Relaxed structures from a DFT study of SiH3Cl adsorbed on α-quartz SiO2(0001) with 9.7 geminal silanols per nm²

They can include metastable forms and reference structures, such as a clean host or a free molecule. Learned potentials proposed many of the starting structures, and made any amorphous part.

A slab (ClH31O84Si36), relaxed in r2SCAN+rVV10 with the first 56 atoms held:
152
Lattice="12.8783 0 0 -6.4392 11.153 0 0 0 26" pbc="T T F"
O 4.898 0.035 5
H 0.004 0.703 5.009
O 0.299 1.628 5
H 8.283 2.296 5.009
O 8.578 3.221 5
H 3.683 3.89 5.009
O 3.978 4.815 5
H -0.916 5.483 5.009
O -0.621 6.408 5
H 7.363 7.076 5.009
O 7.658 8.001 5
H 2.764 8.669 5.009
O 3.058 9.595 5
H -1.836 10.263 5.009
H 6.634 0.006 5.192
H 2.035 1.599 5.192
H 10.314 3.192 5.192
H 5.714 4.786 5.192
H 1.115 6.379 5.192
H -3.485 7.972 5.192
H 4.794 9.565 5.192
O 7.541 0.274 5.441
O 2.942 1.867 5.441
O -1.658 3.46 5.441
O 6.621 5.053 5.441
O 2.022 6.647 5.441
O -2.578 8.24 5.441
O 5.701 9.833 5.441
Si 4.106 0.968 6.098
Si -0.493 2.562 6.098
Si 7.786 4.155 6.098
Si 3.187 5.748 6.098
Si -1.413 7.341 6.098
Si 6.866 8.935 6.098
Si 2.267 10.528 6.098
O 9.677 0.513 6.697
O 5.077 2.107 6.697
O 0.478 3.7 6.697
O 8.757 5.293 6.697
O 4.157 6.887 6.697
O -0.442 8.48 6.697
O -5.042 10.073 6.697
O -0.869 1.538 7.291
O 7.41 3.131 7.291
O 2.81 4.724 7.291
O -1.789 6.317 7.291
O 6.49 7.911 7.291
O 1.891 9.504 7.291
O -2.709 11.097 7.291
Si 10.744 0.739 7.89
Si 6.144 2.333 7.89
Si 1.545 3.926 7.89
Si -3.054 5.519 7.89
Si 5.224 7.113 7.89
Si 0.625 8.706 7.89
Si -3.974 10.299 7.89
O 6.617 0.913 8.483
O 2.02 2.506 8.483
O 10.296 4.1 8.486
O 5.697 5.692 8.483
O 1.096 7.286 8.486
O -3.503 8.88 8.486
O 4.777 10.472 8.486
O 10.067 1.575 9.096
O 5.466 3.167 9.096
O 0.867 4.76 9.096
O 9.145 6.355 9.095
O 4.547 7.947 9.096
O -0.054 9.54 9.095
O -4.652 11.135 9.095
Si 1.749 1.476 9.698
Si 10.029 3.069 9.701
Si 5.427 4.662 9.698
Si 0.826 6.254 9.7
Si -3.772 7.849 9.701
Si 4.507 9.441 9.7
Si -0.093 11.035 9.697
O 4.894 0.091 10.372
O 0.297 1.688 10.374
O 8.577 3.276 10.379
O 3.975 4.87 10.372
O -0.625 6.461 10.379
O 7.657 8.06 10.383
O 3.053 9.645 10.373
O 7.488 0.118 10.816
O 2.891 1.714 10.818
O -1.706 3.308 10.82
O 6.57 4.899 10.816
O 1.97 6.492 10.818
O -2.627 8.085 10.819
O 5.649 9.679 10.82
Si 4.189 1.032 11.483
Si -0.41 2.624 11.488
Si 7.868 4.22 11.485
Si 3.269 5.812 11.482
Si -1.331 7.403 11.488
Si 6.946 9.001 11.49
Si 2.347 10.589 11.481
O 9.857 0.531 11.981
O 5.259 2.127 11.987
O 0.658 3.715 12.002
O 8.935 5.317 11.989
O 4.339 6.908 11.984
O -0.261 8.497 11.992
O -4.867 10.099 11.999
O 3.743 0.202 12.795
O -0.864 1.785 12.791
O 7.416 3.395 12.8
O 2.823 4.983 12.796
O -1.784 6.577 12.802
O 6.494 8.172 12.803
O 1.898 9.767 12.798
Si 10.765 0.884 13.278
Si 6.166 2.487 13.282
Si 1.575 4.08 13.29
Si -3.035 5.673 13.286
Si 5.244 7.264 13.283
Si 0.65 8.86 13.284
Si -3.948 10.454 13.287
O 6.911 1.238 13.994
O 2.318 2.834 14.005
O -2.305 4.423 14.006
O 5.984 6.014 13.995
O 1.391 7.614 14.002
O -3.209 9.201 13.996
O 5.05 10.787 14.002
H 6.504 0.367 14.177
H 8.863 1.588 14.235
H 1.911 1.966 14.2
H 10.166 3.552 14.176
H 5.574 5.147 14.184
H 0.988 6.741 14.182
H -3.619 8.333 14.181
H 4.64 9.917 14.18
H 0.633 0.028 14.331
O 1.588 0.209 14.303
O 9.819 1.779 14.276
H 4.286 3.184 14.285
O 5.24 3.38 14.292
H -0.279 4.767 14.347
O 0.665 4.998 14.292
H 7.964 6.38 14.281
O 8.918 6.576 14.289
H 3.359 7.958 14.278
O 4.313 8.156 14.29
H -1.228 9.565 14.283
O -0.275 9.762 14.289
Cl -0.372 2.315 16.239
H 10.346 0.485 16.874
H 9.767 2.854 17.014
Si 10.794 1.83 17.285
H 11.154 1.832 18.719

A slab (ClH31O84Si36), relaxed in r2SCAN+rVV10 with the first 56 atoms held:
152
Lattice="12.8783 0 0 -6.4392 11.153 0 0 0 26" pbc="T T F"
O 4.898 0.035 5
H 0.004 0.703 5.009
O 0.299 1.628 5
H 8.283 2.296 5.009
O 8.578 3.221 5
H 3.683 3.89 5.009
O 3.978 4.815 5
H -0.916 5.483 5.009
O -0.621 6.408 5
H 7.363 7.076 5.009
O 7.658 8.001 5
H 2.764 8.669 5.009
O 3.058 9.595 5
H -1.836 10.263 5.009
H 6.634 0.006 5.192
H 2.035 1.599 5.192
H 10.314 3.192 5.192
H 5.714 4.786 5.192
H 1.115 6.379 5.192
H -3.485 7.972 5.192
H 4.794 9.565 5.192
O 7.541 0.274 5.441
O 2.942 1.867 5.441
O -1.658 3.46 5.441
O 6.621 5.053 5.441
O 2.022 6.647 5.441
O -2.578 8.24 5.441
O 5.701 9.833 5.441
Si 4.106 0.968 6.098
Si -0.493 2.562 6.098
Si 7.786 4.155 6.098
Si 3.187 5.748 6.098
Si -1.413 7.341 6.098
Si 6.866 8.935 6.098
Si 2.267 10.528 6.098
O 9.677 0.513 6.697
O 5.077 2.107 6.697
O 0.478 3.7 6.697
O 8.757 5.293 6.697
O 4.157 6.887 6.697
O -0.442 8.48 6.697
O -5.042 10.073 6.697
O -0.869 1.538 7.291
O 7.41 3.131 7.291
O 2.81 4.724 7.291
O -1.789 6.317 7.291
O 6.49 7.911 7.291
O 1.891 9.504 7.291
O -2.709 11.097 7.291
Si 10.744 0.739 7.89
Si 6.144 2.333 7.89
Si 1.545 3.926 7.89
Si -3.054 5.519 7.89
Si 5.224 7.113 7.89
Si 0.625 8.706 7.89
Si -3.974 10.299 7.89
O 6.615 0.913 8.486
O 2.016 2.506 8.486
O 10.299 4.099 8.483
O 5.697 5.693 8.484
O 1.096 7.286 8.485
O -3.502 8.879 8.484
O 4.777 10.472 8.484
O 10.065 1.574 9.095
O 5.465 3.168 9.095
O 0.868 4.761 9.096
O 9.147 6.354 9.096
O 4.546 7.947 9.096
O -0.054 9.541 9.095
O -4.651 11.133 9.096
Si 1.748 1.474 9.7
Si 10.027 3.068 9.697
Si 5.426 4.662 9.699
Si 0.83 6.255 9.701
Si -3.769 7.848 9.7
Si 4.508 9.442 9.699
Si -0.092 11.035 9.701
O 4.897 0.091 10.382
O 0.294 1.677 10.375
O 8.574 3.28 10.37
O 3.975 4.872 10.375
O -0.621 6.461 10.381
O 7.659 8.056 10.379
O 3.057 9.649 10.377
O 7.492 0.119 10.818
O 2.89 1.712 10.82
O -1.71 3.302 10.818
O 6.569 4.899 10.818
O 1.974 6.497 10.817
O -2.624 8.088 10.816
O 5.653 9.68 10.816
Si 4.189 1.035 11.488
Si -0.412 2.621 11.483
Si 7.868 4.22 11.481
Si 3.269 5.812 11.486
Si -1.329 7.406 11.487
Si 6.949 8.999 11.486
Si 2.35 10.591 11.486
O 9.859 0.534 11.989
O 5.256 2.131 11.994
O 0.661 3.714 11.982
O 8.936 5.318 11.984
O 4.339 6.903 11.997
O -0.258 8.499 11.994
O -4.861 10.096 11.99
O 3.736 0.21 12.803
O -0.861 1.797 12.8
O 7.426 3.387 12.794
O 2.812 4.978 12.792
O -1.787 6.583 12.801
O 6.497 8.175 12.8
O 1.901 9.765 12.8
Si 10.767 0.892 13.284
Si 6.177 2.482 13.283
Si 1.555 4.09 13.283
Si -3.038 5.677 13.281
Si 5.252 7.264 13.289
Si 0.653 8.857 13.287
Si -3.954 10.457 13.285
O 6.921 1.229 13.985
O 2.276 2.844 14.027
O -2.298 4.426 13.993
O 6.009 6.018 13.992
O 1.395 7.611 14.003
O -3.219 9.209 14.005
O 5.068 10.795 13.998
H 6.51 0.362 14.178
H 1.874 1.964 14.173
H 10.174 3.556 14.179
H -0.345 4.796 14.238
H 5.588 5.168 14.228
H 0.986 6.744 14.2
H -3.627 8.338 14.185
H 4.66 9.927 14.186
H 0.604 0.006 14.279
O 1.557 0.207 14.287
H 8.888 1.593 14.281
O 9.842 1.79 14.291
H 4.31 3.208 14.296
O 5.267 3.376 14.305
O 0.609 4.992 14.265
H 7.96 6.377 14.28
O 8.914 6.574 14.287
H 3.377 7.954 14.307
O 4.329 8.161 14.299
H -1.226 9.562 14.285
O -0.273 9.757 14.293
Cl 3.338 5.406 16.262
H 3.521 2.56 16.755
H 1.264 3.474 16.865
Si 2.684 3.691 17.204
H 2.846 3.902 18.657

A slab (ClH31O84Si36), relaxed in r2SCAN+rVV10 with the first 56 atoms held:
152
Lattice="12.8783 0 0 -6.4392 11.153 0 0 0 26" pbc="T T F"
O 4.898 0.035 5
H 0.004 0.703 5.009
O 0.299 1.628 5
H 8.283 2.296 5.009
O 8.578 3.221 5
H 3.683 3.89 5.009
O 3.978 4.815 5
H -0.916 5.483 5.009
O -0.621 6.408 5
H 7.363 7.076 5.009
O 7.658 8.001 5
H 2.764 8.669 5.009
O 3.058 9.595 5
H -1.836 10.263 5.009
H 6.634 0.006 5.192
H 2.035 1.599 5.192
H 10.314 3.192 5.192
H 5.714 4.786 5.192
H 1.115 6.379 5.192
H -3.485 7.972 5.192
H 4.794 9.565 5.192
O 7.541 0.274 5.441
O 2.942 1.867 5.441
O -1.658 3.46 5.441
O 6.621 5.053 5.441
O 2.022 6.647 5.441
O -2.578 8.24 5.441
O 5.701 9.833 5.441
Si 4.106 0.968 6.098
Si -0.493 2.562 6.098
Si 7.786 4.155 6.098
Si 3.187 5.748 6.098
Si -1.413 7.341 6.098
Si 6.866 8.935 6.098
Si 2.267 10.528 6.098
O 9.677 0.513 6.697
O 5.077 2.107 6.697
O 0.478 3.7 6.697
O 8.757 5.293 6.697
O 4.157 6.887 6.697
O -0.442 8.48 6.697
O -5.042 10.073 6.697
O -0.869 1.538 7.291
O 7.41 3.131 7.291
O 2.81 4.724 7.291
O -1.789 6.317 7.291
O 6.49 7.911 7.291
O 1.891 9.504 7.291
O -2.709 11.097 7.291
Si 10.744 0.739 7.89
Si 6.144 2.333 7.89
Si 1.545 3.926 7.89
Si -3.054 5.519 7.89
Si 5.224 7.113 7.89
Si 0.625 8.706 7.89
Si -3.974 10.299 7.89
O 6.616 0.913 8.486
O 2.018 2.505 8.483
O 10.3 4.1 8.484
O 5.695 5.693 8.485
O 1.099 7.286 8.485
O -3.502 8.879 8.485
O 4.776 10.472 8.486
O 10.066 1.574 9.095
O 5.466 3.168 9.095
O 0.868 4.76 9.096
O 9.145 6.353 9.095
O 4.546 7.948 9.096
O -0.054 9.541 9.095
O -4.653 11.134 9.095
Si 1.748 1.475 9.697
Si 10.027 3.069 9.698
Si 5.426 4.662 9.7
Si 0.83 6.255 9.699
Si -3.772 7.847 9.699
Si 4.507 9.442 9.701
Si -0.093 11.035 9.7
O 4.895 0.09 10.377
O 0.295 1.685 10.371
O 8.573 3.279 10.369
O 3.975 4.868 10.379
O -0.623 6.462 10.374
O 7.655 8.055 10.377
O 3.056 9.649 10.38
O 7.49 0.118 10.818
O 2.889 1.713 10.817
O -1.711 3.305 10.82
O 6.57 4.902 10.817
O 1.972 6.492 10.819
O -2.629 8.084 10.818
O 5.652 9.68 10.818
Si 4.188 1.035 11.485
Si -0.411 2.624 11.482
Si 7.867 4.217 11.482
Si 3.269 5.811 11.488
Si -1.33 7.404 11.482
Si 6.948 8.998 11.486
Si 2.347 10.59 11.488
O 9.855 0.533 11.992
O 5.255 2.131 11.988
O 0.656 3.721 11.988
O 8.938 5.31 11.989
O 4.339 6.904 11.993
O -0.261 8.499 11.987
O -4.86 10.093 11.989
O 3.736 0.209 12.799
O -0.857 1.793 12.795
O 7.419 3.383 12.79
O 2.814 4.985 12.801
O -1.778 6.574 12.796
O 6.497 8.173 12.8
O 1.896 9.762 12.801
Si 10.769 0.892 13.283
Si 6.17 2.483 13.283
Si 1.566 4.077 13.284
Si -3.034 5.677 13.281
Si 5.25 7.264 13.287
Si 0.646 8.856 13.284
Si -3.951 10.454 13.283
O 6.906 1.227 13.987
O 2.304 2.827 13.997
O -2.304 4.428 14.01
O 5.991 6.018 14.003
O 1.386 7.605 13.995
O -3.21 9.207 13.999
O 5.063 10.797 14.003
H 6.492 0.364 14.183
H 1.896 1.957 14.181
H 10.17 3.546 14.154
H 5.588 5.15 14.199
H 0.976 6.738 14.182
H -3.617 8.334 14.174
H 4.657 9.925 14.181
H 0.608 0 14.282
O 1.561 0.198 14.29
H 8.902 1.623 14.308
O 9.857 1.807 14.287
H 4.292 3.187 14.281
O 5.246 3.381 14.291
H -0.317 4.778 14.273
O 0.637 4.971 14.292
H 7.989 6.365 14.332
O 8.933 6.598 14.278
H 3.371 7.968 14.283
O 4.324 8.165 14.291
H -1.237 9.555 14.279
O -0.282 9.748 14.293
Cl 7.966 3.93 16.261
H 10.737 3.316 16.829
H -2.699 5.687 16.901
Si 9.738 4.321 17.244
H 9.467 4.213 18.693

A slab (ClH31O84Si36), relaxed in r2SCAN+rVV10 with the first 56 atoms held:
152
Lattice="12.8783 0 0 -6.4392 11.153 0 0 0 26" pbc="T T F"
O 4.898 0.035 5
H 0.004 0.703 5.009
O 0.299 1.628 5
H 8.283 2.296 5.009
O 8.578 3.221 5
H 3.683 3.89 5.009
O 3.978 4.815 5
H -0.916 5.483 5.009
O -0.621 6.408 5
H 7.363 7.076 5.009
O 7.658 8.001 5
H 2.764 8.669 5.009
O 3.058 9.595 5
H -1.836 10.263 5.009
H 6.634 0.006 5.192
H 2.035 1.599 5.192
H 10.314 3.192 5.192
H 5.714 4.786 5.192
H 1.115 6.379 5.192
H -3.485 7.972 5.192
H 4.794 9.565 5.192
O 7.541 0.274 5.441
O 2.942 1.867 5.441
O -1.658 3.46 5.441
O 6.621 5.053 5.441
O 2.022 6.647 5.441
O -2.578 8.24 5.441
O 5.701 9.833 5.441
Si 4.106 0.968 6.098
Si -0.493 2.562 6.098
Si 7.786 4.155 6.098
Si 3.187 5.748 6.098
Si -1.413 7.341 6.098
Si 6.866 8.935 6.098
Si 2.267 10.528 6.098
O 9.677 0.513 6.697
O 5.077 2.107 6.697
O 0.478 3.7 6.697
O 8.757 5.293 6.697
O 4.157 6.887 6.697
O -0.442 8.48 6.697
O -5.042 10.073 6.697
O -0.869 1.538 7.291
O 7.41 3.131 7.291
O 2.81 4.724 7.291
O -1.789 6.317 7.291
O 6.49 7.911 7.291
O 1.891 9.504 7.291
O -2.709 11.097 7.291
Si 10.744 0.739 7.89
Si 6.144 2.333 7.89
Si 1.545 3.926 7.89
Si -3.054 5.519 7.89
Si 5.224 7.113 7.89
Si 0.625 8.706 7.89
Si -3.974 10.299 7.89
O 6.616 0.913 8.486
O 2.017 2.506 8.486
O 10.299 4.099 8.483
O 5.697 5.693 8.484
O 1.096 7.286 8.485
O -3.502 8.879 8.484
O 4.777 10.472 8.484
O 10.065 1.573 9.095
O 5.465 3.168 9.095
O 0.868 4.761 9.096
O 9.147 6.354 9.096
O 4.546 7.947 9.096
O -0.054 9.541 9.095
O -4.651 11.133 9.096
Si 1.747 1.474 9.7
Si 10.027 3.068 9.697
Si 5.426 4.662 9.698
Si 0.829 6.255 9.7
Si -3.77 7.848 9.7
Si 4.508 9.441 9.699
Si -0.092 11.035 9.7
O 4.896 0.09 10.38
O 0.294 1.677 10.374
O 8.574 3.28 10.369
O 3.975 4.872 10.374
O -0.622 6.461 10.38
O 7.658 8.056 10.379
O 3.056 9.649 10.376
O 7.491 0.119 10.818
O 2.89 1.712 10.82
O -1.71 3.302 10.818
O 6.568 4.898 10.818
O 1.973 6.496 10.817
O -2.624 8.088 10.816
O 5.652 9.68 10.816
Si 4.189 1.034 11.487
Si -0.412 2.62 11.483
Si 7.868 4.219 11.481
Si 3.268 5.811 11.486
Si -1.329 7.405 11.486
Si 6.948 8.999 11.485
Si 2.349 10.591 11.485
O 9.859 0.533 11.988
O 5.257 2.13 11.992
O 0.66 3.713 11.983
O 8.936 5.317 11.983
O 4.339 6.902 11.997
O -0.258 8.498 11.993
O -4.861 10.096 11.989
O 3.736 0.209 12.803
O -0.861 1.796 12.799
O 7.428 3.385 12.792
O 2.812 4.977 12.792
O -1.786 6.582 12.8
O 6.496 8.174 12.799
O 1.901 9.764 12.799
Si 10.767 0.89 13.284
Si 6.178 2.48 13.281
Si 1.555 4.088 13.283
Si -3.038 5.676 13.28
Si 5.252 7.263 13.289
Si 0.654 8.855 13.287
Si -3.954 10.456 13.284
O 6.922 1.226 13.983
O 2.277 2.843 14.027
O -2.298 4.425 13.992
O 6.009 6.016 13.99
O 1.396 7.61 14.002
O -3.218 9.207 14.003
O 5.068 10.794 13.997
H 6.511 0.36 14.177
H 1.875 1.962 14.173
H 10.174 3.555 14.178
H -0.343 4.795 14.24
H 5.589 5.166 14.225
H 0.988 6.743 14.2
H -3.626 8.337 14.184
H 4.66 9.925 14.186
H 0.604 0.005 14.279
O 1.558 0.205 14.287
H 8.889 1.592 14.28
O 9.843 1.789 14.291
H 4.311 3.207 14.294
O 5.269 3.373 14.304
O 0.611 4.991 14.267
H 7.96 6.375 14.279
O 8.915 6.572 14.287
H 3.377 7.952 14.307
O 4.329 8.158 14.3
H -1.226 9.561 14.284
O -0.272 9.755 14.293
Cl 3.342 5.391 16.269
H 3.513 2.544 16.759
H 1.259 3.466 16.867
Si 2.679 3.677 17.208
H 2.838 3.886 18.663
